Relaxed surfaces of Pd5SbSe (P4/mmm)

Miller indices refer to the conventional cell with roughly a = 4.1 Å, c = 6.9 Å. A slab's termination, or an adsorbate's site, needn't be the most stable one. Unless it was free, the lattice is the bulk crystal's, which may come from another functional.

A (001) slab (20 Pd, 4 Sb and 4 Se atoms), relaxed in RPBE with the first 18 atoms held:
28
Lattice="5.9453 0 0 0 5.9453 0 0 0 28.3712" pbc="T T F"
Pd 0 0 10.663
Sb 2.973 0 10.663
Sb 0 2.973 10.663
Pd 2.973 2.973 10.663
Pd 1.486 1.486 12.626
Pd 4.459 1.486 12.626
Pd 1.486 4.459 12.626
Pd 4.459 4.459 12.626
Se 0 0 14.186
Se 2.973 2.973 14.186
Pd 1.486 1.486 15.745
Pd 4.459 1.486 15.745
Pd 1.486 4.459 15.745
Pd 4.459 4.459 15.745
Pd 0 0 17.708
Sb 2.973 0 17.708
Sb 0 2.973 17.708
Pd 2.973 2.973 17.708
Se 0 0 7.426
Pd 1.511 1.511 8.775
Pd 4.434 1.511 8.775
Pd 1.511 4.434 8.775
Pd 4.434 4.434 8.775
Pd 1.462 1.462 19.596
Pd 4.484 1.462 19.596
Pd 1.462 4.484 19.596
Pd 4.484 4.484 19.596
Se 2.973 2.973 20.945

A (001) slab (20 Pd, 4 Sb and 4 Se atoms), relaxed in RPBE with the first 15 atoms held:
28
Lattice="5.9453 0 0 0 5.9453 0 0 0 28.3712" pbc="T T F"
Se 0 0 6.176
Pd 1.511 1.511 7.525
Pd 4.434 1.511 7.525
Pd 1.511 4.434 7.525
Pd 4.434 4.434 7.525
Pd 0 0 9.413
Sb 2.973 0 9.413
Sb 0 2.973 9.413
Pd 2.973 2.973 9.413
Pd 1.486 1.486 11.376
Pd 4.459 1.486 11.376
Pd 1.486 4.459 11.376
Pd 4.459 4.459 11.376
Se 0 0 12.936
Se 2.973 2.973 12.936
Pd 1.477 1.477 14.486
Pd 4.468 1.477 14.486
Pd 1.477 4.468 14.486
Pd 4.468 4.468 14.486
Pd 2.973 2.973 16.37
Pd 0 0 16.454
Sb 2.973 0 16.536
Sb 0 2.973 16.536
Pd 1.471 1.471 18.363
Pd 4.475 1.471 18.363
Pd 1.471 4.475 18.363
Pd 4.475 4.475 18.363
Se 2.973 2.973 19.728

A (001) slab with O added as an adsorbate (1 O, 40 Pd, 8 Sb and 8 Se atoms), relaxed in RPBE with the first 30 atoms held:
57
Lattice="5.9453 5.9453 0 -5.9453 5.9453 0 0 0 28.3712" pbc="T T F"
Se 0 0 6.176
Se 0 5.945 6.176
Pd -1.511 1.511 7.525
Pd 1.511 1.511 7.525
Pd -4.434 4.434 7.525
Pd -1.511 4.434 7.525
Pd 1.511 4.434 7.525
Pd 4.434 4.434 7.525
Pd -1.511 7.456 7.525
Pd 1.511 7.456 7.525
Pd 0 0 9.413
Pd -2.973 2.973 9.413
Sb 0 2.973 9.413
Pd 2.973 2.973 9.413
Sb -2.973 5.945 9.413
Pd 0 5.945 9.413
Sb 2.973 5.945 9.413
Sb 0 8.918 9.413
Pd -1.486 1.486 11.376
Pd 1.486 1.486 11.376
Pd -4.459 4.459 11.376
Pd -1.486 4.459 11.376
Pd 1.486 4.459 11.376
Pd 4.459 4.459 11.376
Pd -1.486 7.432 11.376
Pd 1.486 7.432 11.376
Se 0 0 12.936
Se -2.973 2.973 12.936
Se 2.973 2.973 12.936
Se 0 5.945 12.936
Pd -1.491 1.491 14.51
Pd 1.491 1.491 14.51
Pd -4.455 4.455 14.51
Pd -1.482 4.463 14.485
Pd 1.482 4.463 14.485
Pd 4.455 4.455 14.51
Pd -1.482 7.427 14.485
Pd 1.482 7.427 14.485
Pd 0 0 16.402
Pd -2.973 2.973 16.454
Sb 0 3.009 16.504
Pd 2.973 2.973 16.454
Sb -2.936 5.945 16.504
Pd 0 5.945 16.465
Sb 2.936 5.945 16.504
Sb 0 8.882 16.504
Pd -1.456 1.456 18.413
Pd 1.456 1.456 18.413
Pd -4.489 4.489 18.413
Pd -1.462 4.483 18.384
Pd 1.462 4.483 18.384
Pd 4.489 4.489 18.413
Pd -1.462 7.407 18.384
Pd 1.462 7.407 18.384
O 0 0 19.262
Se -2.973 2.973 19.717
Se 2.973 2.973 19.717

A (001) slab with O added as an adsorbate (1 O, 40 Pd, 8 Sb and 8 Se atoms), relaxed in RPBE with the first 30 atoms held:
57
Lattice="5.9453 5.9453 0 -5.9453 5.9453 0 0 0 28.3712" pbc="T T F"
Se 0 0 6.176
Se 0 5.945 6.176
Pd -1.511 1.511 7.525
Pd 1.511 1.511 7.525
Pd -4.434 4.434 7.525
Pd -1.511 4.434 7.525
Pd 1.511 4.434 7.525
Pd 4.434 4.434 7.525
Pd -1.511 7.456 7.525
Pd 1.511 7.456 7.525
Pd 0 0 9.413
Pd -2.973 2.973 9.413
Sb 0 2.973 9.413
Pd 2.973 2.973 9.413
Sb -2.973 5.945 9.413
Pd 0 5.945 9.413
Sb 2.973 5.945 9.413
Sb 0 8.918 9.413
Pd -1.486 1.486 11.376
Pd 1.486 1.486 11.376
Pd -4.459 4.459 11.376
Pd -1.486 4.459 11.376
Pd 1.486 4.459 11.376
Pd 4.459 4.459 11.376
Pd -1.486 7.432 11.376
Pd 1.486 7.432 11.376
Se 0 0 12.936
Se -2.973 2.973 12.936
Se 2.973 2.973 12.936
Se 0 5.945 12.936
Pd -1.47 1.469 14.482
Pd 1.479 1.479 14.484
Pd -4.476 4.476 14.482
Pd -1.47 4.476 14.483
Pd 1.48 4.464 14.495
Pd 4.464 4.464 14.507
Pd -1.481 7.425 14.495
Pd 1.469 7.414 14.48
Pd 2.961 2.961 16.373
Pd 2.972 8.917 16.355
Pd 0.007 0.007 16.463
Sb -0.022 2.971 16.534
Sb -2.975 5.923 16.534
Pd 0.001 5.946 16.463
Sb 2.97 5.972 16.529
Sb 0.027 8.916 16.529
Pd 1.456 1.456 18.385
Pd -1.474 4.471 18.384
Pd 1.458 4.49 18.374
Pd 4.488 4.488 18.362
Pd -1.455 7.404 18.374
Pd 1.474 7.42 18.387
Pd 4.47 7.418 18.385
Pd 1.473 10.415 18.385
Se -2.973 2.973 19.745
Se 2.976 2.976 19.682
O 2.986 2.986 21.354

A (001) slab (40 Pd, 8 Sb and 8 Se atoms), relaxed in RPBE with the first 30 atoms held:
56
Lattice="5.9453 5.9453 0 -5.9453 5.9453 0 0 0 28.3712" pbc="T T F"
Se 0 0 6.176
Se 0 5.945 6.176
Pd -1.511 1.511 7.525
Pd 1.511 1.511 7.525
Pd -4.434 4.434 7.525
Pd -1.511 4.434 7.525
Pd 1.511 4.434 7.525
Pd 4.434 4.434 7.525
Pd -1.511 7.456 7.525
Pd 1.511 7.456 7.525
Pd 0 0 9.413
Pd -2.973 2.973 9.413
Sb 0 2.973 9.413
Pd 2.973 2.973 9.413
Sb -2.973 5.945 9.413
Pd 0 5.945 9.413
Sb 2.973 5.945 9.413
Sb 0 8.918 9.413
Pd -1.486 1.486 11.376
Pd 1.486 1.486 11.376
Pd -4.459 4.459 11.376
Pd -1.486 4.459 11.376
Pd 1.486 4.459 11.376
Pd 4.459 4.459 11.376
Pd -1.486 7.432 11.376
Pd 1.486 7.432 11.376
Se 0 0 12.936
Se -2.973 2.973 12.936
Se 2.973 2.973 12.936
Se 0 5.945 12.936
Pd -1.476 1.476 14.484
Pd 1.476 1.476 14.484
Pd -4.469 4.469 14.484
Pd -1.476 4.469 14.486
Pd 1.476 4.469 14.486
Pd 4.469 4.469 14.484
Pd -1.476 7.422 14.486
Pd 1.476 7.422 14.486
Pd -2.973 2.973 16.364
Pd 2.973 2.973 16.364
Pd 0 0 16.456
Sb 0 2.972 16.542
Sb -2.973 5.945 16.542
Pd 0 5.945 16.452
Sb 2.973 5.945 16.542
Sb 0 8.918 16.542
Pd -1.471 1.471 18.365
Pd 1.471 1.471 18.365
Pd -4.474 4.474 18.365
Pd -1.47 4.475 18.367
Pd 1.47 4.475 18.367
Pd 4.474 4.474 18.365
Pd -1.47 7.416 18.367
Pd 1.47 7.416 18.367
Se -2.973 2.973 19.73
Se 2.973 2.973 19.73

A (001) slab with O2H added as an adsorbate (1 H, 2 O, 40 Pd, 8 Sb and 8 Se atoms), relaxed in RPBE with the first 30 atoms held:
59
Lattice="5.9453 5.9453 0 -5.9453 5.9453 0 0 0 28.3712" pbc="T T F"
Se 0 0 6.176
Se 0 5.945 6.176
Pd -1.511 1.511 7.525
Pd 1.511 1.511 7.525
Pd -4.434 4.434 7.525
Pd -1.511 4.434 7.525
Pd 1.511 4.434 7.525
Pd 4.434 4.434 7.525
Pd -1.511 7.456 7.525
Pd 1.511 7.456 7.525
Pd 0 0 9.413
Pd -2.973 2.973 9.413
Sb 0 2.973 9.413
Pd 2.973 2.973 9.413
Sb -2.973 5.945 9.413
Pd 0 5.945 9.413
Sb 2.973 5.945 9.413
Sb 0 8.918 9.413
Pd -1.486 1.486 11.376
Pd 1.486 1.486 11.376
Pd -4.459 4.459 11.376
Pd -1.486 4.459 11.376
Pd 1.486 4.459 11.376
Pd 4.459 4.459 11.376
Pd -1.486 7.432 11.376
Pd 1.486 7.432 11.376
Se 0 0 12.936
Se -2.973 2.973 12.936
Se 2.973 2.973 12.936
Se 0 5.945 12.936
Pd 1.883 4.912 14.35
Pd 1.05 7.826 14.331
Pd 1.072 1.892 14.376
Pd -4.045 4.87 14.393
Pd 4.07 7.004 14.384
Pd -1.874 7.059 14.437
Pd -1.06 10.001 14.417
Pd -1.1 4.051 14.46
Pd 2.879 3.116 16.289
Pd 2.863 8.81 16.284
Pd -5.904 5.982 16.382
Pd 0.083 5.982 16.37
Sb 0.098 3.004 16.641
Sb -2.997 5.974 16.611
Sb 2.991 5.956 16.649
Sb 0.089 8.942 16.623
Pd -1.395 1.544 18.331
Pd -1.488 4.509 18.254
Pd -1.446 7.478 18.263
Pd -1.422 10.438 18.341
Pd -4.432 4.49 18.389
Pd -4.39 7.419 18.399
Pd 1.455 4.474 18.491
Pd 1.513 7.433 18.48
Se -2.883 3.038 19.738
Se -2.878 8.906 19.746
O 0.991 5.967 20.081
O 1.89 5.95 21.243
H 1.223 5.98 21.957

A (001) slab with O2H added as an adsorbate (1 H, 2 O, 40 Pd, 8 Sb and 8 Se atoms), relaxed in RPBE with the first 30 atoms held:
59
Lattice="5.9453 5.9453 0 -5.9453 5.9453 0 0 0 28.3712" pbc="T T F"
Se 0 0 6.176
Se 0 5.945 6.176
Pd -1.511 1.511 7.525
Pd 1.511 1.511 7.525
Pd -4.434 4.434 7.525
Pd -1.511 4.434 7.525
Pd 1.511 4.434 7.525
Pd 4.434 4.434 7.525
Pd -1.511 7.456 7.525
Pd 1.511 7.456 7.525
Pd 0 0 9.413
Pd -2.973 2.973 9.413
Sb 0 2.973 9.413
Pd 2.973 2.973 9.413
Sb -2.973 5.945 9.413
Pd 0 5.945 9.413
Sb 2.973 5.945 9.413
Sb 0 8.918 9.413
Pd -1.486 1.486 11.376
Pd 1.486 1.486 11.376
Pd -4.459 4.459 11.376
Pd -1.486 4.459 11.376
Pd 1.486 4.459 11.376
Pd 4.459 4.459 11.376
Pd -1.486 7.432 11.376
Pd 1.486 7.432 11.376
Se 0 0 12.936
Se -2.973 2.973 12.936
Se 2.973 2.973 12.936
Se 0 5.945 12.936
Pd 1.045 1.89 14.334
Pd -1.062 4.06 14.417
Pd -4.052 4.92 14.352
Pd 1.897 4.873 14.393
Pd -1.877 7.003 14.391
Pd 4.077 7.046 14.431
Pd 1.076 7.835 14.381
Pd -1.082 9.992 14.449
Pd 2.876 2.88 16.271
Pd -3.052 3.107 16.277
Pd -5.841 5.986 16.379
Pd 0.029 5.988 16.385
Sb 0.091 3.005 16.623
Sb 2.939 5.986 16.602
Sb 0.095 8.952 16.639
Sb -2.971 5.967 16.664
Pd 4.454 4.524 18.247
Pd -1.448 1.529 18.262
Pd -1.437 4.492 18.339
Pd -1.41 7.503 18.334
Pd 1.507 4.51 18.385
Pd 1.547 7.414 18.399
Pd 1.493 1.539 18.504
Pd 1.446 10.38 18.503
Se -2.882 2.954 19.748
Se 3.059 3.066 19.741
O -4.397 5.953 20.125
O -5.584 5.974 20.983
H -5.15 5.969 21.86

A (001) slab with O2H added as an adsorbate (1 H, 2 O, 40 Pd, 8 Sb and 8 Se atoms), relaxed in RPBE with the first 30 atoms held:
59
Lattice="5.9453 5.9453 0 -5.9453 5.9453 0 0 0 28.3712" pbc="T T F"
Se 0 0 6.176
Se 0 5.945 6.176
Pd -1.511 1.511 7.525
Pd 1.511 1.511 7.525
Pd -4.434 4.434 7.525
Pd -1.511 4.434 7.525
Pd 1.511 4.434 7.525
Pd 4.434 4.434 7.525
Pd -1.511 7.456 7.525
Pd 1.511 7.456 7.525
Pd 0 0 9.413
Pd -2.973 2.973 9.413
Sb 0 2.973 9.413
Pd 2.973 2.973 9.413
Sb -2.973 5.945 9.413
Pd 0 5.945 9.413
Sb 2.973 5.945 9.413
Sb 0 8.918 9.413
Pd -1.486 1.486 11.376
Pd 1.486 1.486 11.376
Pd -4.459 4.459 11.376
Pd -1.486 4.459 11.376
Pd 1.486 4.459 11.376
Pd 4.459 4.459 11.376
Pd -1.486 7.432 11.376
Pd 1.486 7.432 11.376
Se 0 0 12.936
Se -2.973 2.973 12.936
Se 2.973 2.973 12.936
Se 0 5.945 12.936
Pd -1.045 1.879 14.396
Pd 1.064 4.066 14.38
Pd -1.874 4.895 14.398
Pd 4.058 4.881 14.377
Pd -4.066 7.002 14.386
Pd 1.876 7.005 14.386
Pd -1.057 7.834 14.382
Pd 1.064 10.018 14.386
Pd -2.972 2.972 16.234
Pd 2.973 2.973 16.245
Pd 0.014 5.96 16.384
Pd -0.011 11.87 16.384
Sb 0.017 2.983 16.638
Sb -2.967 5.964 16.642
Sb 2.983 5.954 16.634
Sb 0.009 8.924 16.637
Pd 1.451 1.496 18.368
Pd -4.428 4.494 18.37
Pd -1.448 4.454 18.363
Pd 1.505 4.516 18.373
Pd -1.469 7.405 18.374
Pd 4.455 7.418 18.369
Pd 1.478 7.461 18.374
Pd -1.438 10.413 18.375
Se -2.943 8.943 19.746
Se -2.956 2.986 19.751
O -2.571 9.213 21.769
O -1.488 10.118 21.988
H 3.987 5.021 22.13

A (001) slab with O added as an adsorbate (1 O, 40 Pd, 8 Sb and 8 Se atoms), relaxed in RPBE with the first 30 atoms held:
57
Lattice="5.9453 5.9453 0 -5.9453 5.9453 0 0 0 28.3712" pbc="T T F"
Se 0 0 6.176
Se 0 5.945 6.176
Pd -1.511 1.511 7.525
Pd 1.511 1.511 7.525
Pd -4.434 4.434 7.525
Pd -1.511 4.434 7.525
Pd 1.511 4.434 7.525
Pd 4.434 4.434 7.525
Pd -1.511 7.456 7.525
Pd 1.511 7.456 7.525
Pd 0 0 9.413
Pd -2.973 2.973 9.413
Sb 0 2.973 9.413
Pd 2.973 2.973 9.413
Sb -2.973 5.945 9.413
Pd 0 5.945 9.413
Sb 2.973 5.945 9.413
Sb 0 8.918 9.413
Pd -1.486 1.486 11.376
Pd 1.486 1.486 11.376
Pd -4.459 4.459 11.376
Pd -1.486 4.459 11.376
Pd 1.486 4.459 11.376
Pd 4.459 4.459 11.376
Pd -1.486 7.432 11.376
Pd 1.486 7.432 11.376
Se 0 0 12.936
Se -2.973 2.973 12.936
Se 2.973 2.973 12.936
Se 0 5.945 12.936
Pd 1.047 1.876 14.394
Pd -1.06 4.06 14.391
Pd -4.058 4.888 14.391
Pd 1.875 4.9 14.393
Pd -1.873 6.995 14.393
Pd 4.06 7.007 14.393
Pd 1.058 7.833 14.393
Pd -1.049 10.019 14.393
Pd -2.972 2.974 16.247
Pd 2.974 2.974 16.237
Pd -5.944 5.944 16.398
Pd 0 5.944 16.397
Sb 0.015 2.977 16.642
Sb 2.977 5.929 16.643
Sb -2.976 5.963 16.642
Sb -0.016 8.917 16.642
Pd -1.444 1.483 18.384
Pd 1.463 4.445 18.393
Pd -1.482 4.503 18.385
Pd 4.446 4.483 18.395
Pd -4.445 7.41 18.393
Pd -1.463 7.446 18.394
Pd 1.484 7.39 18.381
Pd 1.444 10.408 18.383
Se -2.972 2.974 19.721
Se 2.973 2.974 19.77
O 2.968 8.921 21.394

A (001) slab with O added as an adsorbate (1 O, 40 Pd, 8 Sb and 8 Se atoms), relaxed in RPBE with the first 30 atoms held:
57
Lattice="5.9453 5.9453 0 -5.9453 5.9453 0 0 0 28.3712" pbc="T T F"
Se 0 0 6.176
Se 0 5.945 6.176
Pd -1.511 1.511 7.525
Pd 1.511 1.511 7.525
Pd -4.434 4.434 7.525
Pd -1.511 4.434 7.525
Pd 1.511 4.434 7.525
Pd 4.434 4.434 7.525
Pd -1.511 7.456 7.525
Pd 1.511 7.456 7.525
Pd 0 0 9.413
Pd -2.973 2.973 9.413
Sb 0 2.973 9.413
Pd 2.973 2.973 9.413
Sb -2.973 5.945 9.413
Pd 0 5.945 9.413
Sb 2.973 5.945 9.413
Sb 0 8.918 9.413
Pd -1.486 1.486 11.376
Pd 1.486 1.486 11.376
Pd -4.459 4.459 11.376
Pd -1.486 4.459 11.376
Pd 1.486 4.459 11.376
Pd 4.459 4.459 11.376
Pd -1.486 7.432 11.376
Pd 1.486 7.432 11.376
Se 0 0 12.936
Se -2.973 2.973 12.936
Se 2.973 2.973 12.936
Se 0 5.945 12.936
Pd 1.044 1.894 14.417
Pd -1.062 4.053 14.402
Pd -4.06 4.877 14.401
Pd 1.881 4.896 14.384
Pd -1.875 6.991 14.383
Pd 4.072 7.014 14.396
Pd 1.073 7.843 14.369
Pd -1.06 10.015 14.393
Pd -2.95 8.912 16.234
Pd 2.961 8.903 16.28
Pd 0.036 5.97 16.38
Pd 0.011 11.861 16.388
Sb 2.997 5.923 16.623
Sb -2.956 5.971 16.609
Sb 0.041 8.914 16.63
Sb -0.054 2.97 16.665
Pd 1.466 4.441 18.337
Pd -1.538 4.551 18.337
Pd -4.443 7.402 18.337
Pd 1.485 7.38 18.407
Pd 4.467 7.369 18.355
Pd -1.444 7.457 18.368
Pd -1.487 10.398 18.369
Pd 1.446 10.42 18.401
Se 2.962 2.964 19.736
O -1.852 3.004 19.944
Se 2.296 8.913 20.15

A (001) slab with O added as an adsorbate (1 O, 40 Pd, 8 Sb and 8 Se atoms), relaxed in RPBE with the first 30 atoms held:
57
Lattice="5.9453 5.9453 0 -5.9453 5.9453 0 0 0 28.3712" pbc="T T F"
Se 0 0 6.176
Se 0 5.945 6.176
Pd -1.511 1.511 7.525
Pd 1.511 1.511 7.525
Pd -4.434 4.434 7.525
Pd -1.511 4.434 7.525
Pd 1.511 4.434 7.525
Pd 4.434 4.434 7.525
Pd -1.511 7.456 7.525
Pd 1.511 7.456 7.525
Pd 0 0 9.413
Pd -2.973 2.973 9.413
Sb 0 2.973 9.413
Pd 2.973 2.973 9.413
Sb -2.973 5.945 9.413
Pd 0 5.945 9.413
Sb 2.973 5.945 9.413
Sb 0 8.918 9.413
Pd -1.486 1.486 11.376
Pd 1.486 1.486 11.376
Pd -4.459 4.459 11.376
Pd -1.486 4.459 11.376
Pd 1.486 4.459 11.376
Pd 4.459 4.459 11.376
Pd -1.486 7.432 11.376
Pd 1.486 7.432 11.376
Se 0 0 12.936
Se -2.973 2.973 12.936
Se 2.973 2.973 12.936
Se 0 5.945 12.936
Pd 1.1 1.868 14.404
Pd -1.1 4.073 14.418
Pd 1.881 4.844 14.417
Pd -4.075 4.853 14.403
Pd 4.083 7.043 14.402
Pd -1.868 7.053 14.423
Pd 1.11 7.822 14.422
Pd -1.091 10.026 14.402
Pd 0.01 5.946 16.311
Pd -2.962 2.978 16.354
Pd 2.978 2.98 16.354
Pd -5.939 5.95 16.403
Sb 0.004 2.948 16.623
Sb 3.008 5.945 16.623
Sb -2.996 5.952 16.623
Sb 0.011 8.952 16.622
Pd -1.454 1.499 18.379
Pd -1.465 4.527 18.397
Pd 1.433 4.477 18.399
Pd 4.459 4.487 18.379
Pd -4.44 7.412 18.378
Pd -1.414 7.423 18.394
Pd 1.482 7.374 18.396
Pd 1.47 10.398 18.379
O 0.009 5.949 19.332
Se -2.964 2.979 19.754
Se -2.963 8.922 19.753

A (001) slab (40 Pd, 8 Sb and 8 Se atoms), relaxed in RPBE with the first 30 atoms held:
56
Lattice="5.9453 5.9453 0 -5.9453 5.9453 0 0 0 28.3712" pbc="T T F"
Se 0 0 6.176
Se 0 5.945 6.176
Pd -1.511 1.511 7.525
Pd 1.511 1.511 7.525
Pd -4.434 4.434 7.525
Pd -1.511 4.434 7.525
Pd 1.511 4.434 7.525
Pd 4.434 4.434 7.525
Pd -1.511 7.456 7.525
Pd 1.511 7.456 7.525
Pd 0 0 9.413
Pd -2.973 2.973 9.413
Sb 0 2.973 9.413
Pd 2.973 2.973 9.413
Sb -2.973 5.945 9.413
Pd 0 5.945 9.413
Sb 2.973 5.945 9.413
Sb 0 8.918 9.413
Pd -1.486 1.486 11.376
Pd 1.486 1.486 11.376
Pd -4.459 4.459 11.376
Pd -1.486 4.459 11.376
Pd 1.486 4.459 11.376
Pd 4.459 4.459 11.376
Pd -1.486 7.432 11.376
Pd 1.486 7.432 11.376
Se 0 0 12.936
Se -2.973 2.973 12.936
Se 2.973 2.973 12.936
Se 0 5.945 12.936
Pd 1.068 1.873 14.394
Pd -1.07 4.073 14.395
Pd -4.075 4.875 14.396
Pd 1.871 4.875 14.396
Pd -1.874 7.013 14.393
Pd 4.072 7.013 14.393
Pd 1.069 7.817 14.394
Pd -1.07 10.018 14.395
Pd -2.972 8.916 16.253
Pd 2.973 8.916 16.251
Pd -0.001 0.001 16.4
Pd -0.001 5.946 16.4
Sb -0.002 2.971 16.641
Sb -2.972 5.944 16.641
Sb 2.972 5.946 16.641
Sb 0 8.918 16.641
Pd -1.461 1.501 18.377
Pd 1.459 4.443 18.374
Pd -1.502 4.484 18.376
Pd 4.443 4.485 18.375
Pd -4.444 7.404 18.375
Pd -1.46 7.446 18.376
Pd 1.501 7.405 18.376
Pd 1.46 10.389 18.375
Se -2.974 2.973 19.767
Se 2.972 2.973 19.766
